Relaxed structures: C2/m TaAs2(20-1) on Pm-3m MgAg(110)

6 cells of TaAs2(20-1) on 9 of MgAg(110), with [1-52] along [1-13]; the film is strained by +0.2% and −1.3% in the plane and +0.4% along its normal. The learned potential PET-MAD placed the film on the substrate, for up to three pairs of terminations. DFT then relaxed up to 6 Å on each side of the interface, with the rest of the substrate held and the rest of the film rigid, and the same atoms of each slab alone.

The interface (45 Ag, 72 As, 45 Mg and 36 Ta atoms), relaxed in r2SCAN+rVV10:
198
Lattice="9.8574 4.6468 0 -9.8574 9.2937 0 0 0 38.4" pbc="T T F"
Mg 0.001 0.001 7.426
Mg -3.285 4.648 7.426
Mg 0.001 4.648 7.426
Mg 3.287 4.648 7.426
Mg 6.573 4.648 7.426
Mg -6.571 9.295 7.426
Mg -3.285 9.295 7.426
Mg 0.001 9.295 7.426
Mg 3.287 9.295 7.426
Ag -1.642 2.325 7.642
Ag 1.644 2.325 7.642
Ag 4.93 2.325 7.642
Ag -4.927 6.972 7.642
Ag -1.642 6.972 7.642
Ag 1.644 6.972 7.642
Ag 4.93 6.972 7.642
Ag -1.642 11.618 7.642
Ag 1.644 11.618 7.642
Ag -1.643 4.645 9.782
Ag 1.643 4.645 9.782
Ag 4.928 4.645 9.782
Ag 8.214 4.645 9.782
Ag -8.215 9.292 9.782
Ag -4.929 9.292 9.782
Ag -1.643 9.292 9.782
Ag 1.643 9.292 9.782
Ag 4.928 9.292 9.782
Mg 0.001 2.321 9.857
Mg 3.286 2.321 9.857
Mg -6.571 6.968 9.857
Mg -3.285 6.968 9.857
Mg 0.001 6.968 9.857
Mg 3.286 6.968 9.857
Mg 6.572 6.968 9.857
Mg -3.285 11.615 9.857
Mg 0.001 11.615 9.857
Mg 0 0 12.122
Ag -1.643 2.323 12.122
Ag 1.643 2.323 12.122
Ag 4.929 2.323 12.122
Mg -3.286 4.647 12.122
Mg 0 4.647 12.122
Mg 3.286 4.647 12.122
Mg 6.572 4.647 12.122
Ag -4.929 6.97 12.122
Ag -1.643 6.97 12.122
Ag 1.643 6.97 12.122
Ag 4.929 6.97 12.122
Mg -6.572 9.294 12.122
Mg -3.286 9.294 12.122
Mg 0 9.294 12.122
Mg 3.286 9.294 12.122
Ag -1.643 11.617 12.122
Ag 1.643 11.617 12.122
Mg 3.286 6.986 14.343
Mg 0.075 2.329 14.43
Mg -6.593 6.954 14.368
Mg -3.261 6.957 14.372
Mg -0.029 6.973 14.365
Mg 6.631 6.993 14.377
Mg -3.347 11.616 14.432
Mg -0.057 11.606 14.386
Mg 3.297 2.319 14.483
Ag 8.214 4.648 14.516
Ag 1.694 4.686 14.516
Ag 4.979 4.704 14.496
Ag -8.267 9.24 14.49
Ag -4.963 9.251 14.476
Ag -1.663 9.319 14.501
Ag 1.637 9.307 14.531
Ag 4.918 9.275 14.547
Ag -1.606 4.63 14.554
Ag -4.903 6.92 16.543
Ag 1.612 6.992 16.523
Ag 4.947 7.035 16.504
Ag -1.518 2.39 16.622
Ag 1.579 11.52 16.567
Ag -1.757 11.59 16.646
Ag -1.642 6.956 16.665
Ag 1.708 2.348 16.804
Mg -6.698 9.182 16.798
Mg -3.384 9.274 16.792
Mg -0.064 9.275 16.845
Ag -4.957 11.593 16.817
Mg -3.223 4.67 16.9
Mg 0.157 4.663 16.883
Mg 3.446 4.708 16.868
Mg 6.64 4.738 16.901
Mg 3.271 9.3 16.945
Mg -0.051 13.848 16.886
As 1.261 0.875 19.012
As -1.216 5.343 19.047
As -4.479 6.049 19.034
As 7.797 6.286 19.037
As 4.52 7.126 19.028
As 1.293 7.918 18.975
As -1.979 8.629 18.968
As -5.288 9.414 18.982
As 5.409 3.787 19.08
As 2.095 4.569 19.091
As 2.167 11.485 19.097
As -1.116 12.302 19.09
Ta 3.341 2.363 19.835
Ta 0.032 3.123 19.837
Ta -3.209 10.875 19.825
Ta -3.249 3.885 19.917
Ta 0.074 10.092 19.891
Ta 3.34 9.308 19.975
Ta 9.25 5.046 20.919
Ta 5.944 5.809 20.928
Ta 2.654 6.583 20.924
Ta -0.619 7.349 20.902
Ta -3.885 8.134 20.886
Ta -7.16 8.927 20.903
As 7.139 3.549 21.52
As 3.828 4.319 21.527
As 0.542 5.086 21.522
As -2.731 5.876 21.539
As 0.589 12.086 21.529
As -5.994 6.675 21.552
As 1.504 1.922 21.762
As -1.785 2.677 21.783
As 4.779 8.085 21.81
As 1.476 8.864 21.797
As -1.788 9.653 21.76
As -5.054 10.444 21.753
As -0.54 0.67 23.644
As 6.03 6.088 23.649
As 2.742 6.864 23.649
As -0.545 7.64 23.642
As -3.825 8.422 23.634
As -7.109 9.198 23.636
As 3.681 3.685 23.868
As 0.395 4.459 23.868
As -2.891 5.234 23.868
As -6.176 6.008 23.868
As 0.395 11.429 23.868
As -2.891 12.204 23.868
Ta 1.574 2.178 24.473
Ta -1.712 2.953 24.473
Ta 4.86 8.374 24.473
Ta 1.574 9.148 24.473
Ta -1.712 9.923 24.473
Ta -4.998 10.697 24.473
Ta 7.468 4.887 25.58
Ta 4.182 5.662 25.58
Ta 0.897 6.436 25.58
Ta -2.389 7.211 25.58
Ta -5.675 7.985 25.58
Ta -8.961 8.76 25.58
As 5.362 3.38 26.186
As 2.076 4.154 26.186
As -1.209 4.929 26.186
As -4.495 5.703 26.186
As 2.077 11.124 26.186
As -1.209 11.899 26.186
As -0.275 1.752 26.408
As 6.296 7.174 26.408
As 3.011 7.948 26.408
As -0.275 8.723 26.408
As -3.561 9.497 26.408
As -6.847 10.272 26.408
As 7.542 5.14 28.263
As 4.256 5.914 28.263
As 0.971 6.689 28.263
As -2.315 7.463 28.263
As -5.601 8.238 28.263
As -8.887 9.012 28.263
As 5.182 2.729 28.524
As 1.897 3.504 28.524
As -1.389 4.278 28.524
As -4.675 5.053 28.524
As 1.897 10.474 28.524
As -1.389 11.248 28.524
Ta -0.202 2.008 29.134
Ta 6.37 7.429 29.134
Ta 3.084 8.204 29.134
Ta -0.202 8.978 29.134
Ta -3.488 9.753 29.134
Ta -6.774 10.527 29.134
Ta 5.689 4.707 30.168
Ta 2.403 5.481 30.168
Ta -0.883 6.256 30.168
Ta -4.169 7.03 30.168
Ta -7.455 7.805 30.168
Ta -0.883 13.226 30.168
As 3.612 3.257 30.859
As 0.326 4.032 30.859
As -2.96 4.806 30.859
As 3.612 10.228 30.859
As 0.326 11.002 30.859
As -2.96 11.777 30.859
As 1.216 0.721 31.068
As 7.788 6.142 31.068
As 4.502 6.917 31.068
As 1.216 7.691 31.068
As -2.07 8.466 31.068
As -5.355 9.24 31.068

The strained slab of C2/m TaAs2(20-1) alone (72 As and 36 Ta atoms), relaxed in r2SCAN+rVV10:
108
Lattice="9.8574 4.6468 0 -9.8574 9.2937 0 0 0 25.6" pbc="T T F"
As 1.245 0.859 6.762
As 7.817 6.281 6.762
As 4.531 7.055 6.762
As 1.245 7.83 6.762
As -2.041 8.604 6.762
As -5.326 9.379 6.762
As 5.431 3.776 6.904
As 2.145 4.55 6.904
As -1.141 5.325 6.904
As -4.427 6.099 6.904
As 2.145 11.52 6.904
As -1.141 12.295 6.904
Ta 3.345 2.311 7.632
Ta 0.059 3.086 7.632
Ta -3.227 3.86 7.632
Ta 3.345 9.281 7.632
Ta 0.059 10.056 7.632
Ta -3.227 10.83 7.632
Ta 9.244 5.043 8.7
Ta 5.959 5.818 8.7
Ta 2.673 6.593 8.7
Ta -0.613 7.367 8.7
Ta -3.899 8.141 8.7
Ta -7.185 8.916 8.7
As 7.137 3.531 9.251
As 3.851 4.306 9.251
As 0.565 5.08 9.251
As -2.72 5.855 9.251
As -6.006 6.629 9.251
As 0.565 12.05 9.251
As 1.495 1.893 9.543
As -1.791 2.667 9.543
As 4.78 8.088 9.543
As 1.495 8.863 9.543
As -1.791 9.637 9.543
As -5.077 10.412 9.543
As -0.54 0.658 11.416
As 6.032 6.079 11.416
As 2.746 6.854 11.416
As -0.54 7.628 11.416
As -3.825 8.403 11.416
As -7.111 9.177 11.416
As 3.682 3.672 11.644
As 0.396 4.447 11.644
As -2.889 5.221 11.644
As -6.175 5.996 11.644
As 0.396 11.417 11.644
As -2.89 12.192 11.644
Ta 1.575 2.166 12.249
Ta -1.711 2.94 12.249
Ta 4.861 8.362 12.249
Ta 1.575 9.136 12.249
Ta -1.711 9.911 12.249
Ta -4.997 10.685 12.249
Ta 7.469 4.875 13.356
Ta 4.183 5.65 13.356
Ta 0.898 6.424 13.356
Ta -2.388 7.199 13.356
Ta -5.674 7.973 13.356
Ta -8.96 8.748 13.356
As 5.363 3.368 13.962
As 2.078 4.142 13.962
As -1.208 4.917 13.962
As -4.494 5.691 13.962
As 2.078 11.112 13.962
As -1.208 11.887 13.962
As -0.274 1.74 14.184
As 6.297 7.162 14.184
As 3.012 7.936 14.184
As -0.274 8.71 14.184
As -3.56 9.485 14.184
As -6.846 10.26 14.184
As 7.543 5.128 16.039
As 4.258 5.902 16.039
As 0.972 6.677 16.039
As -2.314 7.451 16.039
As -5.6 8.226 16.039
As -8.886 9 16.039
As 5.184 2.717 16.3
As 1.898 3.492 16.3
As -1.388 4.266 16.3
As -4.674 5.041 16.3
As 1.898 10.462 16.3
As -1.388 11.236 16.3
Ta -0.201 1.996 16.91
Ta 6.371 7.417 16.91
Ta 3.085 8.191 16.91
Ta -0.201 8.966 16.91
Ta -3.487 9.741 16.91
Ta -6.773 10.515 16.91
Ta 5.69 4.695 17.944
Ta 2.404 5.469 17.944
Ta -0.882 6.244 17.944
Ta -4.168 7.018 17.944
Ta -7.454 7.793 17.944
Ta -0.882 13.214 17.944
As 3.613 3.245 18.635
As 0.327 4.02 18.635
As -2.959 4.794 18.635
As 3.613 10.216 18.635
As 0.327 10.99 18.635
As -2.959 11.765 18.635
As 1.217 0.709 18.844
As 7.789 6.13 18.844
As 4.503 6.905 18.844
As 1.217 7.679 18.844
As -2.068 8.454 18.844
As -5.354 9.228 18.844
